Relaxed structures: Pnnm In4Te3(100) on R-3m La2GeI2(0001)

1 cell of In4Te3(100) on 4 of La2GeI2(0001), with [001] along [1-210]; the film is strained by +0.6% and −1.7% in the plane and +0.9% along its normal. The learned potential PET-MAD placed the film on the substrate, for up to three pairs of terminations. DFT then relaxed up to 6 Å on each side of the interface, with the rest of the substrate held and the rest of the film rigid, and the same atoms of each slab alone.

The interface (12 Ge, 24 I, 32 In, 24 La and 24 Te atoms), relaxed in r2SCAN+rVV10:
116
Lattice="4.4771 0 0 0 15.5092 0 0 0 71.68" pbc="T T F"
I 4.476 0.007 7.32
I 2.237 3.884 7.32
I 4.476 7.761 7.32
I 2.237 11.639 7.32
La 2.237 1.294 9.395
La 4.476 5.171 9.395
La 2.237 9.048 9.395
La 4.476 12.926 9.395
Ge 4.476 2.588 11.065
Ge 2.237 6.465 11.065
Ge 4.476 10.343 11.065
Ge 2.237 14.22 11.065
La 0 0 12.754
La 2.239 3.877 12.754
La 0 7.755 12.754
La 2.239 11.632 12.754
I 2.239 1.292 14.816
I 0 5.17 14.816
I 2.239 9.047 14.816
I 0 12.924 14.816
I 0 2.585 18.156
I 2.239 6.462 18.156
I 0 10.339 18.156
I 2.239 14.217 18.156
La 0 0 20.218
La 2.239 3.877 20.218
La 0 7.755 20.218
La 2.239 11.632 20.218
Ge 2.239 1.292 21.893
Ge 0 5.17 21.893
Ge 2.239 9.047 21.893
Ge 0 12.924 21.893
La 0 2.585 23.569
La 2.239 6.462 23.569
La 0 10.339 23.569
La 2.239 14.217 23.569
I 0 0 25.631
I 2.239 3.877 25.631
I 0 7.755 25.631
I 2.239 11.632 25.631
I 2.239 1.292 28.971
I 0 5.17 28.971
I 2.239 9.047 28.971
I 0 12.924 28.971
La 0 2.585 31.033
La 2.239 6.462 31.033
La 0 10.339 31.033
La 2.239 14.217 31.033
Ge 2.238 3.885 32.727
Ge 0 7.754 32.727
Ge 2.239 11.631 32.721
Ge 0 15.502 32.715
La 0.001 12.909 34.339
La 2.239 1.311 34.353
La 0.001 5.175 34.411
La 2.239 9.036 34.398
I 0 2.51 36.45
I 0.001 10.38 36.437
I 2.239 6.46 36.503
I 2.24 14.197 36.471
In 2.249 15.442 39.354
In 2.257 11.096 39.674
Te 0.022 4.312 40.117
Te 0.021 8.82 40.155
Te 0.012 13.795 40.153
In 2.26 2.581 40.265
In 2.259 6.762 40.348
Te 2.262 11.63 42.836
In 0.02 14.904 42.842
Te 2.259 1.28 42.904
In 0.023 9.838 42.87
Te 2.262 6.182 43.233
In 0.025 3.884 43.462
In 0.024 7.618 44.537
In 0.011 13.328 45.174
In 0.018 1.726 46.22
Te 2.257 14.763 46.584
Te 2.261 4.239 46.686
Te 2.262 9.294 46.798
In 0.024 11.074 46.771
In 0.021 6.127 46.91
In 2.257 13.883 49.271
Te 0.017 1.537 49.389
In 2.256 3.317 49.422
Te 0.02 11.999 49.509
Te 0.019 7.006 49.599
In 2.255 9.473 49.958
In 2.255 5.583 51.005
In 2.267 15.374 51.649
In 2.261 11.475 52.681
Te 0.022 13.947 53.063
In 2.256 2.122 53.244
Te 0.02 8.966 53.155
Te 0.018 3.903 53.275
In 2.259 7.079 53.376
In 0.024 14.829 55.755
In 0.023 9.883 55.895
Te 2.262 11.666 55.855
Te 2.26 1.202 55.979
Te 2.261 6.197 56.065
In 0.025 3.731 56.447
In 0.024 7.618 57.483
In 0.011 13.328 58.121
Te 2.252 14.93 59.235
In 0.016 1.849 59.307
Te 2.25 4.242 59.734
Te 2.257 9.441 59.793
In 0.008 6.114 59.881
In 0.017 11.222 59.907
In 2.267 14.362 62.003
Te 0.002 1.142 62.465
Te 0.026 12.464 62.542
In 2.247 3.203 62.595
Te 0.014 6.969 62.578
In 2.255 9.438 62.919
In 2.256 5.702 64.379

The strained slab of Pnnm In4Te3(100) alone (32 In and 24 Te atoms), relaxed in r2SCAN+rVV10:
56
Lattice="4.4771 0 0 0 15.5092 0 0 0 40.32" pbc="T T F"
In 2.263 15.312 7.185
In 2.264 11.623 8.521
In 2.257 2.304 8.918
Te 0.033 8.476 8.91
Te 0.025 14.027 8.898
Te 0.015 4.352 9.007
In 2.272 6.632 9.508
In 0.027 9.732 11.556
Te 2.265 11.504 11.614
In 0.024 14.87 11.615
Te 2.262 1.23 11.75
In 0.025 3.664 12.217
Te 2.265 6.042 12.236
In 0.029 7.642 13.372
In 0.016 13.352 14.01
In 0.023 1.75 15.056
Te 2.261 14.787 15.419
Te 2.265 4.263 15.521
Te 2.266 9.319 15.633
In 0.028 11.099 15.606
In 0.026 6.151 15.746
In 2.261 13.907 18.107
Te 0.022 1.561 18.224
In 2.261 3.341 18.258
Te 0.024 12.024 18.345
Te 0.024 7.03 18.434
In 2.26 9.497 18.794
In 2.26 5.608 19.841
In 2.271 15.398 20.485
In 2.266 11.499 21.517
Te 0.027 13.971 21.899
Te 0.024 8.991 21.991
In 2.261 2.146 22.079
Te 0.022 3.927 22.11
In 2.264 7.104 22.212
In 0.028 14.853 24.591
In 0.027 9.908 24.731
Te 2.266 11.69 24.69
Te 2.264 1.226 24.814
Te 2.265 6.222 24.9
In 0.029 3.755 25.282
In 0.029 7.642 26.319
In 0.016 13.352 26.956
In 0.021 1.873 28.142
Te 2.256 14.954 28.07
Te 2.255 4.266 28.57
Te 2.261 9.465 28.628
In 0.012 6.139 28.717
In 0.021 11.246 28.743
In 2.271 14.386 30.838
Te 0.006 1.166 31.301
In 2.251 3.227 31.43
Te 0.019 6.993 31.414
Te 0.031 12.488 31.377
In 2.259 9.463 31.754
In 2.26 5.726 33.214

The interface (12 Ge, 24 I, 32 In, 24 La and 24 Te atoms), relaxed in r2SCAN+rVV10:
116
Lattice="4.4771 0 0 0 15.5092 0 0 0 71.68" pbc="T T F"
I 4.476 0.007 7.507
I 2.237 3.884 7.507
I 4.476 7.761 7.507
I 2.237 11.639 7.507
La 2.237 1.294 9.582
La 4.476 5.171 9.582
La 2.237 9.048 9.582
La 4.476 12.926 9.582
Ge 4.476 2.588 11.253
Ge 2.237 6.465 11.253
Ge 4.476 10.343 11.253
Ge 2.237 14.22 11.253
La 0 0 12.941
La 2.239 3.877 12.941
La 0 7.755 12.941
La 2.239 11.632 12.941
I 2.239 1.292 15.004
I 0 5.17 15.004
I 2.239 9.047 15.004
I 0 12.924 15.004
I 0 2.585 18.344
I 2.239 6.462 18.344
I 0 10.339 18.344
I 2.239 14.217 18.344
La 0 0 20.406
La 2.239 3.877 20.406
La 0 7.755 20.406
La 2.239 11.632 20.406
Ge 2.239 1.292 22.081
Ge 0 5.17 22.081
Ge 2.239 9.047 22.081
Ge 0 12.924 22.081
La 0 2.585 23.757
La 2.239 6.462 23.757
La 0 10.339 23.757
La 2.239 14.217 23.757
I 0 0 25.819
I 2.239 3.877 25.819
I 0 7.755 25.819
I 2.239 11.632 25.819
I 2.239 1.292 29.159
I 0 5.17 29.159
I 2.239 9.047 29.159
I 0 12.924 29.159
La 0 2.585 31.221
La 2.239 6.462 31.221
La 0 10.339 31.221
La 2.239 14.217 31.221
Ge 0 0.008 32.895
Ge 2.237 3.883 32.917
Ge 0 7.743 32.901
Ge 2.237 11.631 32.885
La 2.238 1.294 34.584
La 4.474 5.173 34.602
La 2.239 9.046 34.566
La 4.475 12.931 34.557
I 0.002 2.565 36.645
I 0.004 10.351 36.561
I 2.232 14.188 36.617
I 2.229 6.483 36.694
Te 4.384 15.122 39.903
Te 4.305 4.716 40.224
Te 4.347 10.131 40.39
In 2.114 0.899 41.043
In 2.057 6.368 41.016
In 1.495 12.708 41.266
In 2.108 9.087 41.812
In 2.688 3.33 42.376
In 2.386 15.093 43.828
Te 0.064 1.812 44.107
In 2.132 5.402 44.248
Te 4.348 12.309 44.164
Te 4.389 7.178 44.312
In 2.127 10.363 44.331
In 4.398 2.63 46.749
Te 2.159 14.976 46.849
In 4.397 13.194 46.889
Te 2.157 4.512 46.973
Te 2.158 9.508 47.059
In 4.399 7.041 47.441
In 4.399 10.928 48.477
In 4.386 1.129 49.115
In 4.393 5.037 50.161
Te 2.154 2.564 50.524
Te 2.158 7.55 50.626
Te 2.159 12.605 50.738
In 4.398 14.385 50.711
In 4.396 9.437 50.851
In 2.154 1.684 53.212
Te 4.392 4.847 53.329
In 2.153 6.627 53.363
Te 4.394 15.31 53.449
Te 4.394 10.317 53.539
In 2.152 12.784 53.899
In 2.152 8.894 54.946
In 2.164 3.175 55.59
In 2.159 14.785 56.622
Te 4.397 1.748 57.004
Te 4.394 12.277 57.096
In 2.154 5.433 57.184
Te 4.392 7.213 57.215
In 2.156 10.39 57.317
Te 2.148 14.934 59.721
In 4.401 2.586 59.754
In 4.365 13.152 59.838
Te 2.14 4.546 59.924
Te 2.312 9.568 59.95
In 0.173 7.29 60.227
In 0.424 11.036 61.694
In 4.324 1.204 62.227
In 3.825 4.83 63.028
In 4.299 8.598 62.959
In 4.317 13.993 62.974
Te 2.096 2.191 63.713
Te 2.087 12.378 63.823
Te 2.109 7.38 64.186

The strained slab of Pnnm In4Te3(100) alone (32 In and 24 Te atoms), relaxed in r2SCAN+rVV10:
56
Lattice="4.4771 0 0 0 15.5092 0 0 0 38.4" pbc="T T F"
Te 4.385 15.111 7.044
Te 4.296 4.725 7.421
Te 4.368 10.132 7.45
In 2.116 0.872 8.212
In 2.044 6.367 8.258
In 1.45 12.702 8.448
In 2.133 9.13 8.91
In 2.671 3.318 9.544
In 2.384 15.097 10.998
Te 0.06 1.82 11.276
Te 4.338 12.315 11.335
In 2.127 5.413 11.414
Te 4.383 7.194 11.488
In 2.12 10.358 11.471
In 4.389 2.652 13.912
Te 2.15 14.998 14.011
Te 2.148 4.533 14.135
In 4.388 13.215 14.052
Te 2.149 9.529 14.221
In 4.39 7.063 14.603
In 4.39 10.95 15.64
In 4.377 1.151 16.277
In 4.384 5.058 17.323
Te 2.145 2.586 17.687
Te 2.149 7.571 17.789
Te 2.15 12.626 17.901
In 4.389 14.406 17.874
In 4.387 9.458 18.013
In 2.145 1.705 20.375
Te 4.383 4.869 20.492
In 2.144 6.649 20.525
Te 4.385 15.331 20.612
Te 4.385 10.338 20.702
In 2.143 12.805 21.061
In 2.143 8.915 22.109
In 2.155 3.196 22.752
In 2.15 14.807 23.784
Te 4.388 1.769 24.166
In 2.145 5.454 24.347
Te 4.385 12.298 24.259
Te 4.383 7.235 24.378
In 2.147 10.411 24.479
In 4.392 2.607 26.916
Te 2.139 14.956 26.884
In 4.357 13.174 27
Te 2.131 4.567 27.087
Te 2.303 9.589 27.113
In 0.164 7.311 27.39
In 0.415 11.057 28.856
In 4.315 1.225 29.39
In 4.29 8.619 30.122
In 4.308 14.015 30.137
In 3.816 4.851 30.19
Te 2.087 2.212 30.876
Te 2.078 12.4 30.986
Te 2.1 7.401 31.349
